Relaxed crystal structures

In2SeS2 (Cc), relaxed in r2SCAN+rVV10:
{"group": "Cc", "cell": {"a": 11.94, "b": 6.979, "c": 7.553, "beta": 121.05}, "sites": [["In", "4a", 0.3333, 0.073, 0], ["In", "4a", 0.6747, 0.0921, 0.0087], ["Se", "4a", 0.1124, 0.0793, 0.3533], ["S", "4a", 0.4709, 0.1015, 0.3881], ["S", "4a", 0.8124, 0.0801, 0.3948]]}

In2SeS2 (Cc), relaxed in r2SCAN+rVV10:
{"group": "Cc", "cell": {"a": 12.107, "b": 7.057, "c": 7.416, "beta": 123.53}, "sites": [["In", "4a", 0.3333, 0.078, 0], ["In", "4a", 0.6973, 0.0809, 0.0713], ["S", "4a", 0.1703, 0.0731, 0.5596], ["Se", "4a", 0.4976, 0.1304, 0.4633], ["S", "4a", 0.8453, 0.0646, 0.4785]]}

SeS2 (C2), relaxed in r2SCAN+rVV10:
{"group": "C2", "cell": {"a": 7.697, "b": 4.289, "c": 4.613, "beta": 90.8}, "sites": [["Se", "2a", 0, 0.217, 0], ["S", "4c", 0.0955, 0.89, 0.3458]]}

SeS3 (P21), relaxed in r2SCAN+rVV10:
{"group": "P2_1", "cell": {"a": 5.013, "b": 23.397, "c": 4.436, "beta": 124.25}, "sites": [["Se", "2a", 0.119, 0, 0.0635], ["S", "2a", 0.8689, 0.0642, 0.1938], ["S", "2a", 0.6621, 0.1215, 0.7692], ["S", "2a", 0.0147, 0.182, 0.9121], ["Se", "2a", -0.1037, 0.2535, 0.1488], ["S", "2a", 0.6862, 0.3204, 0.7217], ["S", "2a", 0.0452, 0.3664, 0.7421], ["S", "2a", 0.2242, 0.4271, 0.1446]]}

SeS3 (P21), relaxed in r2SCAN:
{"group": "P2_1", "cell": {"a": 5.474, "b": 23.005, "c": 4.677, "beta": 124.78}, "sites": [["Se", "2a", 0.224, 0, 0.2013], ["S", "2a", 0.8914, 0.0465, 0.2426], ["S", "2a", 0.6893, 0.1063, 0.8452], ["S", "2a", -0.0231, 0.1757, 1.0157], ["Se", "2a", 0.8002, 0.2435, 0.1915], ["S", "2a", 0.611, 0.3075, 0.7607], ["S", "2a", -0.0357, 0.3555, 0.8469], ["S", "2a", 0.0203, 0.4257, 0.1499]]}

SeS3 (Fddd), relaxed in r2SCAN+rVV10:
{"group": "Fddd", "origin": 2, "cell": {"a": 10.384, "b": 12.96, "c": 24.985}, "sites": [["S", "32h", 0.8555, 0.9521, 0.9467], ["Se", "32h", 0.6948, 0.9821, 0.0026], ["S", "32h", 0.7851, 0.0313, 0.0785], ["S", "32h", 0.7858, 0.9099, 0.1311]]}

Se2S7 (P3121), relaxed in r2SCAN+rVV10:
{"group": "P3_121", "cell": {"a": 13.97, "c": 4.425}, "sites": [["Se", "6c", 0.4519, 0.1629, 0.5852], ["S", "6c", 0.3048, 0.0832, 0.2903], ["S", "6c", 0.5932, 0.1819, 0.3094], ["S", "6c", 0.6329, 0.0681, 0.4713], ["S", "3b", 0.0598, 0, "5/6"]]}

Se2S7 (P31), relaxed in r2SCAN+rVV10:
{"group": "P3_1", "cell": {"a": 13.949, "c": 4.412}, "sites": [["Se", "3a", 0.4493, 0.1601, 0.5852], ["Se", "3a", 0.2912, 0.8386, 0.0631], ["S", "3a", 0.3021, 0.0816, 0.2877], ["S", "3a", 0.2199, 0.9139, 0.3603], ["S", "3a", 0.5916, 0.1816, 0.3068], ["S", "3a", 0.4122, 0.8178, 0.3429], ["S", "3a", 0.6326, 0.0682, 0.4652], ["S", "3a", 0.5661, 0.9327, 0.1854], ["S", "3a", 0.0695, 0.0344, 0.8278]]}

Se2S7 (P31), relaxed in r2SCAN+rVV10:
{"group": "P3_1", "cell": {"a": 14.246, "c": 4.367}, "sites": [["Se", "3a", 0.6358, 0.0711, 0.48], ["Se", "3a", 0.2337, 0.9145, 0.4165], ["S", "3a", 0.3209, 0.0842, 0.2565], ["S", "3a", 0.4599, 0.1703, 0.5114], ["S", "3a", 0.5889, 0.1826, 0.2671], ["S", "3a", 0.5589, 0.9206, 0.2075], ["S", "3a", 0.4105, 0.8136, 0.3925], ["S", "3a", 0.2967, 0.828, 0.1406], ["S", "3a", 0.068, 0.0271, 0.7943]]}

Se2S7 (P31), relaxed in r2SCAN+rVV10:
{"group": "P3_1", "cell": {"a": 14.433, "c": 4.356}, "sites": [["Se", "3a", 0.6494, 0.08, 0.468], ["Se", "3a", 0.5697, 0.92, 0.1915], ["S", "3a", 0.3305, 0.0763, 0.2473], ["S", "3a", 0.4682, 0.1678, 0.4989], ["S", "3a", 0.5971, 0.1852, 0.253], ["S", "3a", 0.4124, 0.8146, 0.4068], ["S", "3a", 0.3008, 0.832, 0.1614], ["S", "3a", 0.2542, 0.9228, 0.4141], ["S", "3a", 0.0676, 0.0309, 0.7554]]}

Se2S7 (C2), relaxed in r2SCAN+rVV10:
{"group": "C2", "cell": {"a": 25.219, "b": 14.606, "c": 4.377, "beta": 88.1}, "sites": [["Se", "4c", 0.2854, 0.3647, 0.9591], ["Se", "4c", 0.3246, 0.2438, 0.6842], ["Se", "4c", 0.039, 0.3865, 0.6374], ["S", "4c", 0.1307, 0.2065, 0.7639], ["S", "4c", 0.1515, 0.3212, 0.0075], ["S", "4c", 0.2078, 0.392, 0.7556], ["S", "4c", 0.2992, 0.1152, 0.9121], ["S", "4c", 0.2354, 0.0665, 0.6832], ["S", "4c", 0.167, 0.0931, 0.9393], ["S", "4c", 0.0386, 0.6993, 0.4189], ["S", "4c", 0.0824, 0.6086, 0.6699], ["S", "4c", 0.0924, 0.49, 0.4235], ["S", "4c", 0.0286, 0.1424, 0.3256], ["S", "2a", 0, 0.0547, 0]]}
